Relaxed point defects in AlAsGeO6 (Pmn21)

Each is one defect in a periodic cell, named by the atoms that it adds and removes. Nearby atoms may have rearranged, and its site needn't be the most stable one. Unless it was free, the lattice is the bulk crystal's, which may come from another functional.

One interstitial F atom (Al14As14FGe14O84, charge -1), loosely relaxed in r2SCAN:
127
Lattice="-2.8294 -8.8442 0 -8.4883 4.4221 0 -2.8294 0 -13.2066" pbc="T T T"
Al -8.467 -3.23 -13.17
Al -5.635 -3.216 -13.158
Al -8.483 1.208 -13.18
Al -5.644 1.211 -13.178
Al -5.616 -7.467 -13.111
F -4.918 -5.738 -13.074
Al -11.303 1.243 -13.149
O -9.895 -4.059 -12.389
O -7.039 -4.113 -12.378
O -12.714 -3.987 -12.397
O -9.897 0.368 -12.376
O -7.075 0.377 -12.374
O -4.226 0.38 -12.41
O -4.2 -3.845 -12.198
O -11.319 -1.863 -11.863
O -8.505 2.576 -11.851
O -8.504 -6.294 -11.815
O -8.492 -1.875 -11.83
O -5.674 -1.832 -11.843
O -11.287 2.624 -11.849
O -5.766 -6.532 -11.347
Ge -4.291 -5.365 -11.191
Ge -9.918 -5.362 -11.121
Ge -9.921 -0.943 -11.112
Ge -7.084 -0.927 -11.108
Ge -4.246 -0.914 -11.133
Ge -9.898 3.55 -11.132
Ge -7.104 -5.37 -11.037
O -11.319 -4.596 -10.08
O -8.515 -4.58 -10.08
O -5.674 -4.547 -10.062
O -11.331 -0.203 -10.073
O -8.499 -0.171 -10.086
O -5.664 -0.166 -10.078
O -2.836 -0.151 -10.075
O -9.909 1.967 -9.651
O -12.701 -2.465 -9.576
O -9.912 -2.456 -9.63
O -7.092 -2.433 -9.637
O -4.238 -2.432 -9.644
O -7.088 1.963 -9.626
O -7.151 -6.862 -9.524
As -5.659 -3.264 -8.768
As -11.324 1.138 -8.775
As -8.506 1.152 -8.762
As -5.668 -7.698 -8.749
As -11.327 -3.278 -8.725
As -8.498 -3.262 -8.748
As -5.677 1.127 -8.713
O -12.738 -4.2 -7.954
O -9.907 -4.183 -7.967
O -7.09 -4.17 -7.978
O -4.248 -4.17 -7.975
O -9.906 0.24 -7.979
O -7.093 0.228 -7.973
O -4.248 0.217 -7.951
O -5.665 -6.459 -7.483
O -11.309 -2.037 -7.462
O -8.496 -2.026 -7.485
O -5.666 -2.026 -7.5
O -2.829 -2.043 -7.5
O -8.493 2.386 -7.489
O -8.519 -6.475 -7.444
Al -9.911 -5.622 -6.552
Al -7.085 -5.625 -6.572
Al -4.246 -5.621 -6.574
Al -9.904 -1.193 -6.558
Al -7.076 -1.199 -6.569
Al -4.243 -1.202 -6.578
Al -9.909 3.218 -6.575
O -11.324 -4.777 -5.771
O -8.489 -4.772 -5.772
O -5.667 -4.779 -5.794
O -2.834 -4.772 -5.778
O -5.661 -0.354 -5.771
O -2.833 -0.367 -5.771
O -8.483 -0.349 -5.777
O -7.065 -2.553 -5.256
O -7.069 -6.968 -5.225
O -4.252 -6.976 -5.241
O -9.9 -2.545 -5.226
O -4.244 -2.538 -5.243
O -9.905 1.881 -5.234
O -7.074 1.88 -5.222
Ge -11.32 -3.469 -4.509
Ge -8.481 -3.467 -4.51
Ge -5.659 -3.474 -4.54
Ge -2.83 -3.469 -4.516
Ge -2.827 0.938 -4.518
Ge -8.487 0.954 -4.511
Ge -5.654 0.952 -4.509
O -9.894 -4.273 -3.508
O -7.068 -4.247 -3.492
O -4.272 -4.246 -3.533
O -9.887 0.161 -3.524
O -7.058 0.201 -3.469
O -4.236 0.176 -3.479
O -1.416 0.166 -3.489
O -8.421 -1.917 -3.157
O -5.653 -6.394 -3.052
O -2.861 -6.384 -3.118
O -5.64 -1.958 -3.054
O -8.488 2.435 -3.064
O -5.649 2.443 -3.06
O -2.828 -1.975 -3.046
As -7.064 -5.585 -2.174
As -4.237 -5.544 -2.193
As -9.888 -1.199 -2.224
As -1.403 -1.155 -2.16
As -7.062 -1.141 -2.178
As -4.234 -1.149 -2.155
As -7.074 3.274 -2.172
O -2.838 -4.567 -1.567
O -8.457 -4.728 -1.37
O -5.656 -4.664 -1.395
O -8.506 -0.294 -1.365
O -2.819 -0.251 -1.376
O -5.649 -0.25 -1.372
O -8.491 4.139 -1.389
O -9.795 -2.691 -1.278
O -4.223 -6.77 -0.897
O -7.047 -2.401 -0.925
O -4.235 -2.396 -0.885
O -1.407 -2.408 -0.903
O -7.068 2.012 -0.916
O -4.224 2.015 -0.907
Al -8.465 -3.227 -0.042

One interstitial F atom (Al14As14FGe14O84, charge +1), loosely relaxed in r2SCAN:
127
Lattice="-2.8294 -8.8442 0 -8.4883 4.4221 0 -2.8294 0 -13.2066" pbc="T T T"
Al -5.657 -7.635 -13.194
Al -11.332 -3.195 -13.167
Al -8.488 -3.183 -13.167
Al -5.646 -3.186 -13.166
Al -11.32 1.218 -13.188
Al -8.494 1.214 -13.199
Al -5.658 1.214 -13.183
O -12.747 -4.035 -12.365
O -9.909 -4.043 -12.393
O -7.071 -4.038 -12.39
O -4.235 -4.028 -12.365
O -9.9 0.372 -12.399
O -7.078 0.379 -12.402
O -4.242 0.377 -12.397
O -8.49 -6.288 -11.874
O -5.666 -6.282 -11.874
O -11.32 -1.864 -11.857
O -8.488 -1.858 -11.856
O -5.661 -1.853 -11.861
O -11.314 2.558 -11.865
O -8.486 2.56 -11.879
Ge -9.903 -5.366 -11.147
Ge -7.08 -5.362 -11.147
Ge -4.247 -5.366 -11.147
Ge -9.904 -0.935 -11.147
Ge -7.075 -0.933 -11.14
Ge -4.241 -0.945 -11.144
Ge -9.902 3.474 -11.145
O -11.318 -4.626 -10.105
O -8.499 -4.611 -10.125
O -5.663 -4.618 -10.116
O -11.308 -0.192 -10.117
O -8.489 -0.193 -10.105
O -5.658 -0.189 -10.113
O -2.832 -0.206 -10.098
O -7.075 -6.903 -9.675
O -12.735 -2.484 -9.674
O -9.906 -2.477 -9.682
O -7.076 -2.464 -9.687
O -4.248 -2.469 -9.691
O -9.894 1.946 -9.679
O -7.075 1.936 -9.684
As -5.664 -7.743 -8.799
As -11.316 -3.31 -8.799
As -8.497 -3.288 -8.803
As -5.662 -3.299 -8.819
As -11.309 1.119 -8.815
As -8.481 1.117 -8.786
As -5.663 1.113 -8.798
O -7.109 -4.214 -8.066
O -4.216 -4.219 -8.066
O -12.731 -4.206 -7.998
O -9.903 -4.199 -8.002
O -9.896 0.221 -7.998
O -7.069 0.215 -7.999
O -4.254 0.215 -7.997
O -8.515 -6.475 -7.546
O -5.661 -6.492 -7.539
O -11.289 -2.054 -7.548
O -8.481 -2.066 -7.51
O -5.669 -2.083 -7.531
O -2.839 -2.084 -7.536
O -8.48 2.364 -7.528
Al -7.114 -5.677 -6.692
Al -4.206 -5.676 -6.699
Al -9.902 -5.643 -6.595
Al -7.07 -1.262 -6.578
Al -4.27 -1.296 -6.607
Al -9.895 -1.218 -6.597
Al -9.893 3.161 -6.627
F -5.663 -4.59 -6.278
O -11.318 -4.83 -5.783
O -8.45 -4.829 -5.767
O -2.868 -4.84 -5.768
O -2.844 -0.494 -5.814
O -8.476 -0.408 -5.765
O -5.659 -0.438 -5.766
O -7.072 -7.062 -5.358
O -4.254 -7.061 -5.365
O -9.903 -2.571 -5.257
O -9.905 1.825 -5.275
O -7.065 1.85 -5.258
O -4.293 -2.664 -5.225
O -7.031 -2.65 -5.216
Ge -2.831 0.831 -4.652
Ge -11.328 -3.492 -4.556
Ge -5.654 0.919 -4.557
Ge -8.5 -3.499 -4.524
Ge -2.821 -3.509 -4.531
Ge -8.483 0.929 -4.532
O -5.656 -5.342 -4.423
Ge -5.66 -3.395 -4.222
O -9.925 -4.204 -3.476
O -9.896 0.221 -3.468
O -7.061 0.223 -3.47
O -4.225 0.251 -3.485
O -1.434 0.254 -3.493
O -5.659 -6.108 -3.215
O -7.197 -4.02 -3.227
O -4.121 -4.016 -3.224
O -2.839 -6.289 -3.06
O -8.488 -1.883 -3.074
O -5.65 -1.884 -3.051
O -2.819 -1.867 -3.081
O -8.506 2.499 -3.086
O -5.654 2.553 -3.067
As -9.878 -1.126 -2.166
As -1.419 -1.116 -2.17
As -7.106 3.288 -2.177
As -7.166 -5.437 -2.067
As -4.159 -5.437 -2.064
As -7.084 -1.09 -2.141
As -4.22 -1.089 -2.142
O -8.488 -0.213 -1.362
O -5.648 -0.205 -1.38
O -2.822 -0.201 -1.369
O -8.504 4.2 -1.391
O -8.571 -4.665 -1.274
O -2.755 -4.661 -1.269
O -5.662 -4.634 -1.32
O -4.268 -6.797 -0.956
O -4.22 2.046 -0.961
O -9.901 -2.392 -0.927
O -7.075 -2.359 -0.908
O -4.236 -2.358 -0.91
O -1.417 -2.365 -0.917
O -7.086 2.026 -0.938

One interstitial F atom (Al14As14FGe14O84, atomic moments summing to 0.9 μB), loosely relaxed in r2SCAN:
127
Lattice="-2.8294 -8.8442 0 -8.4883 4.4221 0 -2.8294 0 -13.2066" pbc="T T T"
Al -11.284 -3.221 -13.198
Al -8.473 -3.222 -13.181
Al -5.648 -3.213 -13.165
Al -11.325 1.202 -13.156
Al -8.492 1.204 -13.178
Al -5.665 1.22 -13.161
F -4.928 -6.129 -13.144
O -9.89 -4.061 -12.381
O -7.05 -4.099 -12.393
O -12.729 -4.04 -12.421
O -4.263 0.346 -12.383
O -9.909 0.354 -12.381
O -7.08 0.369 -12.372
O -4.25 -4.014 -12.298
O -8.497 -6.282 -11.81
O -11.332 -1.87 -11.829
O -8.489 -1.88 -11.829
O -5.672 -1.867 -11.823
O -11.315 2.576 -11.836
O -8.505 2.559 -11.841
O -5.755 -6.424 -11.389
Ge -9.923 -5.367 -11.113
Ge -4.262 -5.363 -11.058
Ge -9.911 -0.949 -11.112
Ge -7.083 -0.934 -11.106
Ge -4.255 -0.948 -11.094
Ge -9.907 3.51 -11.125
Ge -7.118 -5.312 -11.042
O -11.328 -4.581 -10.092
O -8.518 -4.567 -10.07
O -11.32 -0.172 -10.069
O -8.502 -0.164 -10.088
O -5.667 -0.167 -10.076
O -2.832 -0.143 -10.092
O -5.675 -4.515 -10.041
O -7.128 -6.863 -9.557
O -12.71 -2.44 -9.585
O -9.91 -2.441 -9.629
O -7.094 -2.422 -9.628
O -4.236 -2.421 -9.633
O -9.911 1.98 -9.644
O -7.085 1.973 -9.635
As -11.32 1.16 -8.751
As -8.499 1.157 -8.761
As -5.673 -7.695 -8.743
As -11.319 -3.269 -8.734
As -8.494 -3.248 -8.739
As -5.665 -3.245 -8.745
As -5.674 1.138 -8.727
O -12.737 -4.181 -7.969
O -9.905 -4.172 -7.97
O -7.089 -4.156 -7.963
O -4.245 -4.154 -7.967
O -7.089 0.242 -7.973
O -4.247 0.228 -7.958
O -9.906 0.255 -7.974
O -8.506 -6.461 -7.465
O -5.661 -6.45 -7.484
O -11.312 -2.028 -7.47
O -8.497 -2.013 -7.48
O -5.661 -2.006 -7.492
O -2.828 -2.022 -7.489
O -8.491 2.399 -7.495
Al -9.905 -5.614 -6.565
Al -7.079 -5.619 -6.568
Al -4.243 -5.618 -6.566
Al -9.904 -1.187 -6.559
Al -7.074 -1.19 -6.561
Al -4.243 -1.183 -6.567
Al -9.904 3.234 -6.574
O -11.317 -4.771 -5.775
O -8.488 -4.771 -5.772
O -5.659 -4.778 -5.78
O -2.831 -4.765 -5.773
O -2.828 -0.351 -5.768
O -8.484 -0.342 -5.772
O -5.662 -0.343 -5.767
O -7.059 -2.555 -5.259
O -7.068 -6.96 -5.224
O -4.244 -6.97 -5.234
O -9.899 -2.54 -5.224
O -4.249 -2.528 -5.24
O -9.901 1.897 -5.237
O -7.065 1.896 -5.228
Ge -11.315 -3.472 -4.513
Ge -8.476 -3.466 -4.519
Ge -5.656 -3.473 -4.525
Ge -2.836 -3.447 -4.529
Ge -8.475 0.974 -4.53
Ge -5.651 0.961 -4.507
Ge -2.825 0.952 -4.512
O -9.892 -4.258 -3.489
O -7.069 -4.235 -3.479
O -4.253 -4.232 -3.505
O -9.89 0.204 -3.526
O -7.06 0.222 -3.466
O -4.234 0.183 -3.477
O -1.411 0.176 -3.478
O -8.414 -1.885 -3.189
O -5.652 -6.38 -3.06
O -2.845 -6.369 -3.112
O -5.645 -1.951 -3.058
O -5.644 2.448 -3.057
O -8.487 2.455 -3.054
O -2.829 -1.969 -3.049
As -9.875 -1.131 -2.291
As -7.059 -5.577 -2.166
As -4.233 -5.557 -2.181
As -1.416 -1.158 -2.167
As -7.056 -1.135 -2.179
As -4.243 -1.14 -2.158
As -7.059 3.26 -2.174
O -2.808 -4.619 -1.495
O -8.463 -4.72 -1.363
O -5.646 -4.672 -1.382
O -8.508 -0.283 -1.38
O -2.825 -0.258 -1.376
O -5.653 -0.241 -1.371
O -8.491 4.151 -1.38
O -9.691 -2.652 -1.348
O -4.249 -6.83 -0.927
O -7.051 -2.392 -0.919
O -4.234 -2.395 -0.896
O -1.411 -2.403 -0.896
O -7.082 2.015 -0.909
O -4.234 2.02 -0.903
Al -2.862 -7.74 -0.025
